Relaxed crystal structures

Rb2Pt3Te4 (Fmmm), relaxed in r2SCAN:
{"group": "Fmmm", "cell": {"a": 6.891, "b": 12.204, "c": 13.96}, "sites": [["Pt", "4b", 0, 0, 0.5], ["Pt", "8e", 0.25, 0.25, 0], ["Te", "16m", 0, 0.3355, 0.1217], ["Rb", "8i", 0, 0, 0.1342]]}

RbIrTe2 (R-3m), relaxed in r2SCAN:
{"group": "R-3m", "cell": {"a": 4.134, "c": 23.911}, "sites": [["Rb", "3a", 0, 0, 0], ["Ir", "3b", 0, 0, 0.5], ["Te", "6c", 0, 0, 0.22]]}

RbPt2Te2 (I4/mmm), no spin, relaxed in r2SCAN:
{"group": "I4/mmm", "cell": {"a": 4.619, "c": 13.055}, "sites": [["Rb", "2a", 0, 0, 0], ["Pt", "4d", 0, 0.5, 0.25], ["Te", "4e", 0, 0, 0.3523]]}

Rb3Ir4Te8 (R-3m), relaxed in r2SCAN:
{"group": "R-3m", "cell": {"a": 8.128, "c": 24.512}, "sites": [["Rb", "9e", 0.5, 0, 0], ["Ir", "3b", 0, 0, 0.5], ["Ir", "9d", 0.5, 0, 0.5], ["Te", "6c", 0, 0, 0.2197], ["Te", "18h", 0.5005, 0.4995, 0.2204]]}

IrTe2 (P-3m1), no spin, relaxed in r2SCAN:
{"group": "P-3m1", "cell": {"a": 3.958, "c": 5.544}, "sites": [["Ir", "1a", 0, 0, 0], ["Te", "2d", "1/3", "2/3", 0.2462]]}

RbHg3Te (P-6m2), relaxed in r2SCAN:
{"group": "P-6m2", "cell": {"a": 6.259, "c": 5.255}, "sites": [["Rb", "1a", 0, 0, 0], ["Te", "1c", "1/3", "2/3", 0], ["Hg", "3k", 0.5076, 0.4924, 0.5]]}

Rb3Ir4Te8 (P2/m), relaxed in r2SCAN:
{"group": "P2/m", "cell": {"a": 13.767, "b": 4.104, "c": 8.395, "beta": 100.38}, "sites": [["Rb", "1a", 0, 0, 0], ["Rb", "2n", 0.3257, 0.5, 0.0196], ["Ir", "1c", 0, 0, 0.5], ["Ir", "2n", 0.2495, 0.5, 0.5361], ["Ir", "1g", 0.5, 0, 0.5], ["Te", "2n", 0.072, 0.5, 0.3547], ["Te", "2m", 0.3081, 0, 0.3697], ["Te", "2n", 0.556, 0.5, 0.3288], ["Te", "2m", 0.8193, 0, 0.3079]]}
